Relaxed surfaces of SmZnAsO (P4/nmm)

Miller indices refer to the conventional cell with roughly a = 4.0 Å, c = 8.9 Å. A slab's termination, or an adsorbate's site, needn't be the most stable one. Unless it was free, the lattice is the bulk crystal's, which may come from another functional.

A (102) slab (6 As, 6 O, 6 Sm and 6 Zn atoms), relaxed in r2SCAN:
24
Lattice="3.9956 0 0 0 12.0135 0 0 0 22.9186" pbc="T T F"
O 2.997 11.302 7.816
Zn 2.997 5.311 7.992
As 2.997 2.82 8.091
As 0.999 6.578 8.543
Sm 0.999 0.133 8.557
Sm 2.997 9.165 8.584
Zn 0.999 3.881 9.173
O 0.999 9.998 9.279
Zn 2.997 2.661 10.644
O 2.997 8.716 10.778
As 2.997 0.173 11.161
Sm 2.997 6.485 11.357
Sm 0.999 9.569 11.562
As 0.999 3.867 11.757
O 0.999 7.337 12.14
Zn 0.999 1.379 12.274
O 2.997 6.056 13.64
Zn 2.997 0.158 13.746
Sm 0.999 6.888 14.335
Sm 2.997 3.907 14.362
As 2.997 9.475 14.376
As 0.999 1.22 14.828
Zn 0.999 10.743 14.926
O 0.999 4.751 15.102

A (102) slab with CO added as an adsorbate (12 As, 1 C, 13 O, 12 Sm and 12 Zn atoms), relaxed in r2SCAN with the first 28 atoms held:
50
Lattice="7.9913 0 0 0 12.0135 0 0 0 22.9186" pbc="T T F"
O 2.997 11.302 6.566
O 6.992 11.302 6.566
Zn 2.997 5.311 6.742
Zn 6.992 5.311 6.742
As 2.997 2.82 6.841
As 6.992 2.82 6.841
Sm 0.999 0.133 7.307
Sm 4.995 0.133 7.307
As 0.999 6.578 7.293
As 4.995 6.578 7.293
Sm 2.997 9.165 7.334
Sm 6.992 9.165 7.334
Zn 0.999 3.881 7.923
Zn 4.995 3.881 7.923
O 0.999 9.998 8.029
O 4.995 9.998 8.029
Zn 2.997 2.661 9.394
Zn 6.992 2.661 9.394
O 2.997 8.716 9.528
O 6.992 8.716 9.528
As 2.997 0.173 9.911
As 6.992 0.173 9.911
Sm 2.997 6.485 10.107
Sm 6.992 6.485 10.107
Sm 0.999 9.569 10.312
Sm 4.995 9.569 10.312
As 0.999 3.867 10.507
As 4.995 3.867 10.507
O 1.001 7.339 10.889
O 4.993 7.339 10.889
Zn 1.003 1.382 11.02
Zn 4.991 1.382 11.02
O 2.997 6.057 12.398
O 6.992 6.063 12.381
Zn 6.992 0.126 12.478
Zn 2.997 0.16 12.505
Sm 6.992 3.916 13.107
Sm 1 6.889 13.083
Sm 4.994 6.889 13.083
As 2.997 9.473 13.133
As 6.993 9.479 13.122
Sm 2.997 3.904 13.16
As 0.983 1.213 13.573
As 5.011 1.214 13.573
Zn 1.003 10.738 13.688
Zn 4.991 10.739 13.688
O 0.978 4.765 13.862
O 5.016 4.766 13.863
C 3.003 2.862 15.66
O 3.008 2.435 16.704

A (102) slab with CO added as an adsorbate (12 As, 1 C, 13 O, 12 Sm and 12 Zn atoms), relaxed in r2SCAN with the first 28 atoms held:
50
Lattice="7.9913 0 0 0 12.0135 0 0 0 22.9186" pbc="T T F"
O 2.997 11.302 6.566
O 6.992 11.302 6.566
Zn 2.997 5.311 6.742
Zn 6.992 5.311 6.742
As 2.997 2.82 6.841
As 6.992 2.82 6.841
Sm 0.999 0.133 7.307
Sm 4.995 0.133 7.307
As 0.999 6.578 7.293
As 4.995 6.578 7.293
Sm 2.997 9.165 7.334
Sm 6.992 9.165 7.334
Zn 0.999 3.881 7.923
Zn 4.995 3.881 7.923
O 0.999 9.998 8.029
O 4.995 9.998 8.029
Zn 2.997 2.661 9.394
Zn 6.992 2.661 9.394
O 2.997 8.716 9.528
O 6.992 8.716 9.528
As 2.997 0.173 9.911
As 6.992 0.173 9.911
Sm 2.997 6.485 10.107
Sm 6.992 6.485 10.107
Sm 0.999 9.569 10.312
Sm 4.995 9.569 10.312
As 0.999 3.867 10.507
As 4.995 3.867 10.507
O 0.999 7.339 10.894
O 4.995 7.333 10.886
Zn 0.999 1.369 11.032
Zn 4.995 1.375 11.006
O 2.995 6.053 12.389
O 6.994 6.052 12.389
Zn 3.015 0.119 12.51
Zn 6.975 0.12 12.51
Sm 2.996 3.903 13.107
Sm 6.992 3.903 13.107
Sm 0.999 6.884 13.085
Sm 4.994 6.882 13.076
As 3.009 9.469 13.101
As 6.981 9.469 13.1
As 4.995 1.254 13.541
As 0.999 1.192 13.579
Zn 0.999 10.708 13.672
O 0.998 4.747 13.854
O 4.994 4.75 13.852
Zn 4.995 10.718 13.864
C 4.984 11.021 15.923
O 4.977 11.388 16.992
